Relaxed structures from a DFT study of the asymmetric 90° grain boundary (1 0 -3)/(-5 3 6) in Os2Al3-type Ru2Al3

They can include metastable forms and reference structures, such as a clean host or a free molecule. Learned potentials proposed many of the starting structures, and made any amorphous part.

A form of the boundary (195 Al and 130 Ru atoms), relaxed in r2SCAN:
325
Lattice="9.6763 0 -0.0034 2.2017 13.5443 0.013 3.3758 -0.8267 34.1932" pbc="T T T"
Al 8.339 0.161 0.185
Al 6.833 2.862 0.182
Al 5.347 5.567 0.176
Al 3.849 8.271 0.177
Al 2.36 10.969 0.183
Ru 5.941 0.608 0.816
Ru 4.445 3.318 0.811
Ru 2.955 6.014 0.826
Ru 11.141 8.717 0.823
Ru 9.645 11.442 0.825
Al 3.364 0.967 1.309
Al 1.876 3.671 1.337
Al 10.075 6.361 1.336
Al 8.567 9.1 1.327
Al 7.073 11.798 1.345
Ru 0.783 1.323 1.762
Ru 8.996 4.037 1.783
Ru 7.507 6.746 1.776
Ru 5.992 9.444 1.774
Ru 4.496 12.152 1.769
Al 8.044 1.777 2.319
Al 6.584 4.481 2.335
Al 5.089 7.163 2.315
Al 3.568 9.877 2.312
Al 11.738 12.583 2.308
Al 5.401 2.089 2.761
Al 3.919 4.79 2.775
Al 2.442 7.465 2.803
Al 10.608 10.208 2.779
Al 9.096 12.922 2.801
Ru 3.03 2.537 3.481
Ru 9.726 7.935 3.464
Ru 8.23 10.645 3.509
Ru 6.686 13.41 3.477
Ru 1.546 5.215 3.555
Al 1.872 0.227 3.809
Al 10.108 2.873 3.914
Al 8.65 5.562 3.925
Al 7.126 8.331 3.875
Al 5.647 10.959 3.867
Ru 8.916 0.491 4.264
Ru 7.538 3.236 4.302
Ru 6.033 5.94 4.293
Ru 4.517 8.62 4.271
Ru 3.005 11.331 4.265
Al 6.519 1.001 4.908
Al 5.114 3.715 4.877
Al 2.11 9.133 4.872
Al 10.238 11.757 4.941
Al 3.6 6.292 4.957
Al 7.598 12.182 5.423
Al 10.639 6.763 5.519
Al 9.229 9.269 5.517
Al 3.954 1.4 5.64
Al 2.502 3.821 5.557
Ru 5.131 12.56 5.83
Ru 1.45 1.614 6.003
Ru 8.15 7.123 6.003
Al 12.295 12.901 6.142
Al 5.636 7.541 6.211
Ru 6.805 9.824 6.173
Al 8.634 2.004 6.263
Ru 9.774 4.385 6.295
Al 7.227 4.811 6.333
Al 4.279 10.133 6.276
Ru 6.076 2.586 6.84
Ru 2.979 7.912 6.813
Ru 4.738 5.182 7.042
Ru 11.426 10.668 6.992
Ru 9.493 13.32 6.963
Al 8.933 11.01 7.394
Al 2.257 5.534 7.532
Ru 6.578 12.033 7.814
Al 2.571 0.54 7.983
Ru 3.335 3.004 8.012
Al 9.377 6.228 7.977
Al 5.131 0.834 8.307
Al 10.451 2.528 8.302
Al 7.359 7.927 8.263
Ru 9.722 0.1 8.449
Al 3.784 11.651 8.394
Al 4.543 7.184 8.503
Ru 9.771 8.758 8.524
Al 7.588 1.591 8.702
Ru 5.286 9.591 8.835
Al 2.699 9.134 8.994
Ru 5.598 3.309 9.291
Al 8.151 4.113 9.388
Al 7.679 10.299 9.379
Al 10.623 11.113 9.387
Ru 10.648 4.623 9.457
Al 3.487 5.002 9.754
Al 6.082 5.635 9.969
Ru 8.398 12.712 9.974
Al 5.86 12.196 10.149
Ru 8.389 6.481 10.23
Al 11.002 6.979 10.363
Al 8.462 -0.103 10.475
Al 1.485 0.354 10.453
Ru 3.899 1.221 10.576
Ru 3.865 7.536 10.716
Ru 9.158 2.215 10.818
Al 6.313 8.187 10.793
Al 8.969 8.746 11.011
Al 6.467 1.67 11.089
Al 1.946 2.947 11.065
Ru 11.332 9.455 11.234
Al 4.29 10.008 11.376
Al 4.547 3.479 11.588
Ru 6.876 10.514 11.661
Ru 6.991 4.174 11.794
Al 9.321 11.252 11.825
Al 9.555 4.745 11.893
Al 11.995 11.716 12.028
Ru 2.465 5.263 12.058
Ru 4.666 12.495 12.29
Al 4.861 6.009 12.407
Al 7.256 13.044 12.433
Al 7.489 6.513 12.576
Ru 7.621 0.047 12.678
Al 10.049 0.737 12.85
Ru 9.894 7.222 12.796
Al 3 1.299 12.995
Al 2.78 7.758 13.028
Ru 5.412 8.337 13.176
Ru 5.412 1.955 13.332
Al 7.81 9.023 13.446
Al 8.044 2.523 13.477
Ru 10.624 3.053 13.557
Al 10.438 9.547 13.594
Ru 3.186 10.252 13.809
Al 3.339 3.788 13.919
Al 5.765 10.812 14.042
Al 6.007 4.293 14.102
Ru 8.366 11.365 14.177
Ru 8.427 4.991 14.332
Al 10.769 12.069 14.444
Al 10.998 5.548 14.489
Al 3.726 12.583 14.632
Ru 3.903 6.106 14.709
Ru 3.929 -0.237 14.839
Al 6.307 6.835 14.965
Al 6.52 0.297 15.065
Al 8.968 7.314 15.14
Ru 9.126 0.853 15.197
Al 1.849 1.574 15.426
Ru 11.369 8.038 15.376
Al 4.28 8.593 15.559
Al 4.48 2.076 15.658
Ru 6.871 9.157 15.76
Ru 6.896 2.779 15.876
Al 9.499 3.331 16.031
Al 9.272 9.865 15.988
Al 11.929 10.359 16.15
Ru 2.402 3.886 16.23
Ru 4.648 11.073 16.414
Al 4.817 4.609 16.496
Al 7.238 11.638 16.583
Al 7.474 5.107 16.653
Ru 9.834 12.186 16.763
Ru 9.879 5.812 16.91
Al 12.237 12.891 17.024
Al 12.459 6.376 17.094
Al 3.005 -0.139 17.171
Ru 5.363 6.94 17.285
Ru 5.408 0.566 17.432
Al 7.768 7.646 17.542
Al 8.004 1.115 17.612
Al 10.425 8.144 17.7
Ru 10.594 1.679 17.782
Al 3.313 2.394 18.045
Ru 12.84 8.866 17.965
Al 5.97 2.888 18.207
Al 5.743 9.422 18.164
Ru 8.346 9.974 18.319
Ru 8.371 3.596 18.435
Al 10.762 10.677 18.537
Al 10.962 4.159 18.636
Ru 3.873 4.714 18.819
Al 13.393 11.179 18.77
Ru 6.116 11.899 18.998
Al 6.274 5.438 19.055
Al 8.722 12.456 19.13
Al 8.935 5.918 19.23
Ru 11.313 12.989 19.356
Ru 11.339 6.647 19.487
Al 11.516 0.169 19.563
Al 4.244 7.204 19.707
Al 4.473 0.683 19.751
Ru 6.815 7.762 19.863
Ru 6.876 1.388 20.018
Al 9.235 8.459 20.094
Al 9.477 1.94 20.153
Al 11.903 8.964 20.276
Ru 12.056 2.501 20.386
Al 4.804 3.206 20.601
Ru 4.618 9.7 20.638
Al 7.432 3.73 20.749
Al 7.198 10.23 20.718
Ru 9.83 10.797 20.863
Ru 9.83 4.415 21.019
Al 12.461 4.994 21.167
Al 12.242 11.453 21.2
Al 5.193 12.015 21.346
Ru 5.348 5.53 21.399
Ru 7.621 12.705 21.517
Al 7.753 6.239 21.619
Al 7.986 -0.292 21.763
Al 10.381 6.743 21.788
Ru 10.576 0.257 21.905
Ru 12.777 7.49 22.137
Al 3.247 1.036 22.167
Al 5.687 8.008 22.303
Al 5.921 1.501 22.37
Ru 8.251 8.578 22.401
Ru 8.366 2.238 22.534
Al 10.695 9.274 22.607
Al 10.952 2.744 22.819
Ru 3.91 3.298 22.961
Al 13.296 9.806 23.13
Al 8.775 11.083 23.107
Al 6.273 4.006 23.185
Al 8.929 4.565 23.402
Ru 6.084 10.538 23.377
Ru 11.377 5.217 23.479
Ru 11.343 11.531 23.619
Al 13.757 12.398 23.742
Al 6.78 12.855 23.72
Al 4.24 5.773 23.832
Al 9.382 0.557 24.046
Ru 6.853 6.271 23.965
Ru 6.844 0.041 24.221
Al 9.16 7.118 24.226
Al 11.755 7.751 24.442
Ru 4.594 8.129 24.738
Al 4.619 1.64 24.808
Al 7.563 2.453 24.817
Al 7.091 8.64 24.807
Ru 9.644 9.444 24.904
Al 12.543 3.619 25.201
Ru 9.956 3.162 25.36
Al 7.654 11.161 25.493
Ru 5.471 3.994 25.671
Al 10.699 5.568 25.692
Ru 5.52 12.652 25.746
Al 11.458 1.102 25.801
Al 7.883 4.825 25.932
Al 4.791 10.225 25.893
Al 10.111 11.918 25.889
Al 5.865 6.525 26.218
Ru 11.907 9.749 26.183
Al 12.671 12.212 26.213
Ru 8.664 0.719 26.381
Al 12.985 7.218 26.664
Al 6.308 1.742 26.801
Ru 5.749 -0.568 27.232
Ru 3.816 2.085 27.203
Ru 10.504 7.57 27.153
Ru 12.263 4.841 27.382
Ru 9.166 10.167 27.355
Al 10.963 2.62 27.919
Al 8.015 7.941 27.863
Ru 5.467 8.368 27.901
Al 6.608 10.748 27.932
Ru 8.437 2.929 28.022
Al 9.606 5.211 27.984
Al 2.947 -0.149 28.053
Ru 7.092 5.629 28.192
Ru 13.792 11.139 28.192
Ru 10.111 0.192 28.365
Al 12.74 8.932 28.638
Al 11.288 11.352 28.555
Al 6.013 3.484 28.678
Al 4.603 5.989 28.676
Al 7.644 0.571 28.772
Al 11.642 6.461 29.238
Al 5.004 0.996 29.254
Al 13.132 3.62 29.324
Al 10.128 9.037 29.318
Al 8.723 11.752 29.287
Ru 12.237 1.421 29.93
Ru 10.725 4.132 29.925
Ru 9.209 6.813 29.902
Ru 7.704 9.516 29.893
Ru 6.326 12.261 29.932
Al 9.595 1.793 30.328
Al 8.116 4.422 30.32
Al 6.592 7.19 30.27
Al 5.134 9.88 30.281
Al 13.37 12.526 30.387
Ru 13.696 7.538 30.64
Ru 8.556 -0.658 30.718
Ru 7.012 2.107 30.686
Ru 5.516 4.817 30.732
Ru 12.212 10.215 30.714
Al 6.146 -0.17 31.395
Al 4.634 2.544 31.416
Al 12.8 5.288 31.392
Al 11.323 7.962 31.42
Al 9.841 10.664 31.434
Al 3.504 0.169 31.888
Al 11.674 2.875 31.883
Al 10.153 5.59 31.88
Al 8.658 8.271 31.86
Al 7.198 10.976 31.876
Ru 10.746 0.601 32.426
Ru 9.25 3.308 32.421
Ru 7.735 6.006 32.419
Ru 6.246 8.715 32.412
Ru 14.459 11.429 32.433
Al 8.169 0.955 32.851
Al 6.675 3.652 32.868
Al 5.167 6.391 32.859
Al 13.366 9.081 32.858
Al 11.878 11.785 32.886
Ru 5.597 1.31 33.37
Ru 4.101 4.035 33.372
Ru 12.287 6.738 33.369
Ru 10.796 9.435 33.384
Ru 9.301 12.144 33.379
Al 12.882 1.783 34.012
Al 11.393 4.481 34.018
Al 9.895 7.185 34.019
Al 8.409 9.891 34.013
Al 6.903 12.592 34.011

A form of the boundary (195 Al and 130 Ru atoms), relaxed in r2SCAN:
325
Lattice="9.6763 0 0.0011 2.2017 13.5443 0.0081 3.1112 -0.9521 34.1945" pbc="T T T"
Al 8.341 0.152 0.188
Al 6.836 2.861 0.185
Al 5.346 5.571 0.182
Al 3.852 8.274 0.183
Al 2.362 10.975 0.181
Ru 5.947 0.601 0.81
Ru 4.444 3.318 0.809
Ru 2.948 6.02 0.819
Ru 11.137 8.723 0.82
Ru 9.647 11.432 0.818
Al 3.364 0.97 1.304
Al 1.872 3.672 1.333
Al 10.06 6.373 1.329
Al 8.56 9.092 1.332
Al 7.077 11.782 1.334
Ru 0.791 1.321 1.768
Ru 8.987 4.035 1.778
Ru 7.491 6.741 1.778
Ru 5.988 9.443 1.776
Ru 4.499 12.153 1.767
Al 8.056 1.77 2.322
Al 6.572 4.478 2.333
Al 5.072 7.176 2.333
Al 3.574 9.89 2.324
Al 11.763 12.58 2.319
Al 5.405 2.081 2.751
Al 3.911 4.794 2.772
Al 2.421 7.487 2.79
Al 10.598 10.202 2.773
Al 9.113 12.895 2.779
Ru 6.711 13.382 3.429
Ru 3.027 2.533 3.473
Ru 1.519 5.239 3.511
Ru 9.71 7.939 3.476
Ru 8.229 10.635 3.512
Al 1.903 0.219 3.851
Al 10.112 2.88 3.917
Al 8.625 5.571 3.93
Al 7.116 8.317 3.886
Al 5.653 10.961 3.9
Ru 8.98 0.497 4.27
Ru 7.531 3.232 4.294
Ru 5.998 5.924 4.292
Ru 4.507 8.646 4.293
Ru 3.039 11.348 4.29
Al 6.576 0.969 4.86
Al 5.089 3.682 4.87
Al 3.567 6.334 4.917
Al 2.098 9.151 4.881
Al 10.249 11.743 4.936
Al 7.616 12.215 5.43
Al 4.01 1.303 5.527
Al 2.469 3.949 5.474
Al 10.612 6.766 5.548
Al 9.244 9.261 5.573
Ru 5.163 12.582 5.906
Ru 8.102 7.102 6.024
Ru 1.554 1.694 6.121
Al 8.661 2.032 6.241
Ru 9.752 4.396 6.248
Al 5.57 7.531 6.238
Ru 6.814 9.831 6.174
Al 12.308 12.887 6.191
Al 7.157 4.777 6.328
Al 4.216 10.191 6.396
Ru 6.067 2.472 6.805
Ru 2.971 7.913 6.804
Ru 9.639 13.32 6.886
Ru 4.583 5.126 6.952
Ru 11.339 10.632 6.975
Al 8.89 11.062 7.382
Al 2.178 5.585 7.638
Al 3.499 2.954 7.849
Al 6.261 11.597 7.769
Al 9.228 6.111 7.997
Al 2.471 0.328 8.064
Al 5.16 0.611 8.184
Al 10.347 2.597 8.293
Al 7.222 7.796 8.288
Ru 9.696 0.215 8.433
Al 4.384 7.045 8.536
Ru 9.68 8.608 8.517
Al 7.575 1.525 8.686
Ru 5.226 9.499 8.894
Al 2.637 9.129 8.965
Ru 5.629 3.198 9.199
Al 7.658 10.1 9.386
Al 10.393 10.909 9.402
Al 8.042 4.032 9.478
Ru 10.514 4.608 9.554
Ru 3.469 4.904 9.711
Ru 3.137 11.59 9.676
Ru 8.257 12.502 9.808
Al 5.941 5.527 9.978
Al 5.66 12.058 10.177
Ru 8.238 6.404 10.256
Al 8.41 -0.266 10.42
Al 10.882 6.955 10.372
Al 1.43 0.422 10.506
Ru 3.862 1.067 10.504
Ru 3.732 7.412 10.762
Al 6.202 8.09 10.806
Ru 9.084 2.129 10.852
Al 6.392 1.579 11.048
Al 1.872 2.963 11.105
Al 8.881 8.647 11.06
Ru 11.256 9.368 11.239
Al 4.183 9.902 11.425
Al 4.461 3.385 11.465
Ru 6.781 10.425 11.643
Ru 6.871 4.081 11.807
Al 9.187 11.171 11.826
Al 9.409 4.682 11.937
Al 11.852 11.658 12.038
Ru 2.277 5.258 12.103
Ru 4.537 12.422 12.298
Al 4.718 5.892 12.418
Al 7.136 12.968 12.393
Ru 7.515 -0.045 12.628
Al 7.352 6.445 12.59
Ru 9.771 7.155 12.821
Al 9.932 0.673 12.877
Al 2.9 1.229 12.956
Al 2.663 7.702 13.049
Ru 5.282 8.26 13.175
Ru 5.299 1.882 13.289
Al 7.926 2.44 13.474
Al 7.683 8.95 13.46
Ru 10.511 2.992 13.567
Al 10.313 9.482 13.591
Ru 3.049 10.194 13.828
Al 3.221 3.725 13.881
Al 5.637 10.733 14.035
Al 5.881 4.203 14.109
Ru 8.24 11.303 14.17
Ru 8.29 4.923 14.341
Al 10.642 11.999 14.446
Al 10.865 5.479 14.524
Al 3.6 12.512 14.644
Ru 3.773 6.034 14.718
Ru 3.801 -0.308 14.818
Al 6.395 0.228 15.039
Al 6.177 6.761 14.97
Al 8.837 7.251 15.148
Ru 9.001 0.781 15.201
Al 1.732 1.503 15.413
Ru 11.24 7.981 15.386
Al 4.365 2.004 15.628
Al 4.152 8.529 15.564
Ru 6.741 9.089 15.763
Ru 6.779 2.7 15.873
Al 9.381 3.261 16.028
Al 9.143 9.801 15.988
Ru 2.286 3.812 16.222
Al 11.796 10.298 16.172
Ru 4.521 11.005 16.42
Al 4.694 4.531 16.494
Al 7.11 11.572 16.573
Al 7.348 5.032 16.658
Ru 9.71 12.119 16.772
Ru 9.756 5.745 16.909
Al 12.112 12.821 17.037
Al 2.658 6.306 17.097
Al 2.881 -0.209 17.158
Ru 5.237 6.867 17.285
Ru 5.283 0.493 17.423
Al 7.645 7.58 17.537
Al 7.883 1.04 17.621
Al 10.299 8.081 17.701
Ru 10.473 1.607 17.775
Al 3.198 2.314 18.022
Ru 12.708 8.8 17.973
Al 5.851 2.811 18.206
Al 5.612 9.351 18.166
Ru 8.214 9.912 18.321
Ru 8.253 3.523 18.431
Al 10.842 4.083 18.631
Al 10.629 10.608 18.566
Ru 3.753 4.631 18.808
Al 13.261 11.109 18.782
Al 6.157 5.361 19.046
Ru 5.993 11.831 18.994
Al 8.816 5.851 19.225
Al 8.598 12.384 19.156
Ru 11.192 12.92 19.377
Ru 11.22 6.578 19.477
Al 11.393 0.1 19.551
Al 4.351 0.613 19.749
Al 4.129 7.133 19.671
Ru 6.703 7.689 19.853
Ru 6.753 1.309 20.025
Al 9.112 8.409 20.086
Al 9.356 1.879 20.159
Al 11.773 8.887 20.314
Ru 11.944 2.418 20.366
Al 4.68 3.13 20.604
Ru 4.482 9.62 20.628
Al 7.31 3.662 20.734
Al 7.067 10.172 20.721
Ru 9.694 10.73 20.905
Ru 9.711 4.352 21.02
Al 12.33 4.91 21.146
Al 12.094 11.383 21.238
Al 5.061 11.939 21.318
Ru 5.222 5.457 21.374
Al 7.641 6.167 21.604
Ru 7.478 12.657 21.566
Al 7.858 -0.356 21.802
Al 10.275 6.72 21.777
Ru 10.456 0.19 21.897
Ru 12.717 7.354 22.091
Al 3.142 0.954 22.156
Al 5.584 7.93 22.258
Al 5.806 1.441 22.368
Ru 8.123 8.531 22.388
Ru 8.213 2.187 22.552
Al 10.532 9.227 22.73
Al 10.81 2.71 22.77
Ru 3.737 3.244 22.955
Al 6.112 3.965 23.134
Al 13.121 9.649 23.09
Al 8.601 11.033 23.147
Ru 5.909 10.483 23.343
Al 8.792 4.522 23.389
Ru 11.262 5.2 23.432
Ru 11.132 11.545 23.69
Al 13.564 12.19 23.688
Al 4.112 5.657 23.822
Al 6.583 12.878 23.775
Ru 6.755 6.208 23.939
Al 9.333 0.554 24.018
Al 9.053 7.085 24.217
Ru 6.736 0.11 24.386
Ru 11.856 1.022 24.519
Ru 11.524 7.708 24.484
Ru 4.479 8.004 24.64
Al 6.952 8.58 24.717
Al 4.6 1.703 24.793
Al 7.335 2.512 24.809
Ru 9.365 9.414 24.996
Al 12.356 3.483 25.23
Ru 9.767 3.113 25.3
Al 7.418 11.087 25.508
Ru 5.313 4.004 25.677
Al 10.61 5.567 25.658
Ru 5.298 12.397 25.762
Al 7.772 4.816 25.907
Al 4.646 10.015 25.901
Al 9.834 12.001 26.011
Al 12.522 12.284 26.131
Al 5.766 6.501 26.197
Al 11.494 9.658 26.345
Al 8.733 1.015 26.425
Al 12.815 7.027 26.556
Al 6.103 1.55 26.812
Ru 3.654 1.98 27.219
Ru 10.41 7.486 27.243
Ru 5.354 -0.708 27.309
Ru 12.022 4.699 27.39
Ru 8.926 10.14 27.39
Al 10.777 2.421 27.799
Al 7.836 7.835 27.867
Ru 5.242 8.216 27.947
Al 2.685 -0.275 28.004
Ru 8.179 2.781 28.02
Al 9.423 5.081 27.956
Al 6.333 10.58 27.953
Ru 13.439 10.918 28.073
Ru 6.891 5.51 28.17
Ru 9.83 0.03 28.288
Al 5.749 3.351 28.622
Al 4.381 5.846 28.647
Al 12.524 8.663 28.72
Al 10.983 11.309 28.667
Al 7.377 0.397 28.764
Al 4.744 0.869 29.259
Al 12.895 3.461 29.313
Al 11.426 6.278 29.278
Al 9.904 8.93 29.325
Al 8.417 11.643 29.334
Ru 11.954 1.264 29.904
Ru 10.486 3.966 29.901
Ru 8.996 6.688 29.902
Ru 7.462 9.38 29.901
Ru 6.014 12.115 29.924
Al 9.341 1.651 30.295
Al 7.877 4.295 30.309
Al 6.368 7.041 30.265
Al 4.882 9.732 30.277
Al 13.09 12.393 30.344
Ru 6.764 1.977 30.683
Ru 5.283 4.673 30.719
Ru 13.475 7.373 30.684
Ru 11.967 10.079 30.721
Ru 8.282 -0.77 30.765
Al 5.88 -0.283 31.416
Al 4.395 2.41 31.421
Al 12.572 5.125 31.404
Al 11.082 7.818 31.423
Al 9.588 10.531 31.443
Al 3.23 0.032 31.876
Al 11.419 2.722 31.871
Al 9.922 5.436 31.862
Al 8.421 8.134 31.862
Al 6.937 10.842 31.872
Ru 10.494 0.459 32.428
Ru 9.006 3.169 32.418
Ru 7.502 5.871 32.416
Ru 6.006 8.577 32.416
Ru 14.203 11.291 32.427
Al 7.916 0.83 32.86
Al 6.433 3.52 32.863
Al 4.933 6.239 32.865
Al 13.121 8.94 32.862
Al 11.629 11.642 32.891
Ru 5.347 1.18 33.376
Ru 3.857 3.889 33.375
Ru 12.045 6.592 33.375
Ru 10.549 9.293 33.385
Ru 9.046 12.011 33.385
Al 12.631 1.637 34.014
Al 11.141 4.338 34.012
Al 9.647 7.041 34.013
Al 8.157 9.751 34.009
Al 6.652 12.46 34.007
